Relaxed crystal structures

Ti6Mn5Ir (Immm), relaxed in r2SCAN:
{"group": "Immm", "cell": {"a": 4.27, "b": 6.042, "c": 12.769}, "sites": [["Ti", "4g", 0, 0.2438, 0], ["Ti", "8l", 0, 0.2531, 0.3312], ["Mn", "2b", 0, 0.5, 0.5], ["Mn", "4i", 0, 0, 0.1665], ["Mn", "4j", 0.5, 0, 0.3316], ["Ir", "2c", 0.5, 0.5, 0]]}

HfTiMn2 (Fm-3m), relaxed in r2SCAN:
{"group": "Fm-3m", "cell": {"a": 6.387}, "sites": [["Hf", "4a", 0, 0, 0], ["Ti", "4b", 0.5, 0.5, 0.5], ["Mn", "8c", 0.25, 0.25, 0.25]]}

TiTaMn4 (F-43m), relaxed in r2SCAN:
{"group": "F-43m", "cell": {"a": 6.881}, "sites": [["Ta", "4a", 0, 0, 0], ["Ti", "4c", 0.25, 0.25, 0.25], ["Mn", "16e", 0.6246, 0.6246, 0.6246]]}

Ta3VMn8 (P3m1), relaxed in r2SCAN:
{"group": "P3m1", "cell": {"a": 4.87, "c": 7.992}, "sites": [["V", "1b", "1/3", "2/3", 0.063], ["Ta", "1b", "1/3", "2/3", 0.4341], ["Ta", "1c", "2/3", "1/3", 0.5746], ["Ta", "1c", "2/3", "1/3", 0.9371], ["Mn", "1a", 0, 0, 0.011], ["Mn", "1a", 0, 0, 0.4976], ["Mn", "3d", 0.8264, 0.1736, 0.2517], ["Mn", "3d", 0.1703, 0.8297, 0.7534]]}

TiTa3Mn8 (P3m1), relaxed in r2SCAN:
{"group": "P3m1", "cell": {"a": 4.931, "c": 8.024}, "sites": [["Ti", "1b", "1/3", "2/3", 0.063], ["Ta", "1b", "1/3", "2/3", 0.4357], ["Ta", "1c", "2/3", "1/3", 0.5663], ["Ta", "1c", "2/3", "1/3", 0.9353], ["Mn", "1a", 0, 0, -0.0029], ["Mn", "1a", 0, 0, 0.502], ["Mn", "3d", 0.829, 0.171, 0.2496], ["Mn", "3d", 0.1719, 0.8281, 0.75]]}

Ta2Mn3Co (P63/mmc), relaxed in r2SCAN:
{"group": "P6_3/mmc", "cell": {"a": 4.918, "c": 7.859}, "sites": [["Ta", "4f", "1/3", "2/3", 0.0654], ["Co", "2a", 0, 0, 0], ["Mn", "6h", 0.8304, 0.6608, 0.25]]}

Ta4Mn7Si (P-3m1), relaxed in r2SCAN:
{"group": "P-3m1", "cell": {"a": 4.885, "c": 7.818}, "sites": [["Ta", "2d", "1/3", "2/3", 0.0638], ["Ta", "2d", "1/3", "2/3", 0.4386], ["Si", "1a", 0, 0, 0], ["Mn", "1b", 0, 0, 0.5], ["Mn", "6i", 0.8302, 0.1698, 0.2514]]}

Ta2Mn3Fe (Cmcm), relaxed in r2SCAN:
{"group": "Cmcm", "cell": {"a": 4.919, "b": 8.379, "c": 7.901}, "sites": [["Ta", "8f", 0, 0.3327, 0.0625], ["Mn", "4a", 0, 0, 0], ["Fe", "4c", 0, 0.8289, 0.25], ["Mn", "8g", 0.2541, 0.0844, 0.25]]}

Ta2Mn3Fe (P4/mmm), relaxed in r2SCAN:
{"group": "P4/mmm", "cell": {"a": 3.069, "c": 8.86}, "sites": [["Fe", "1a", 0, 0, 0], ["Ta", "2g", 0, 0, 0.3293], ["Mn", "2h", 0.5, 0.5, 0.1527], ["Mn", "1d", 0.5, 0.5, 0.5]]}

Ta2Mn3Fe (Amm2), relaxed in r2SCAN:
{"group": "Amm2", "cell": {"a": 7.886, "b": 4.879, "c": 8.505}, "sites": [["Ta", "4c", 0.1872, 0, 0.333], ["Ta", "4c", 0.3132, 0, 0.6662], ["Mn", "4c", 0.2572, 0, 0.0007], ["Mn", "2a", 0, 0, 0.8309], ["Fe", "4d", 0, 0.2525, 0.0828], ["Mn", "2b", 0.5, 0, 0.1725], ["Mn", "4e", 0.5, 0.2585, 0.9139]]}
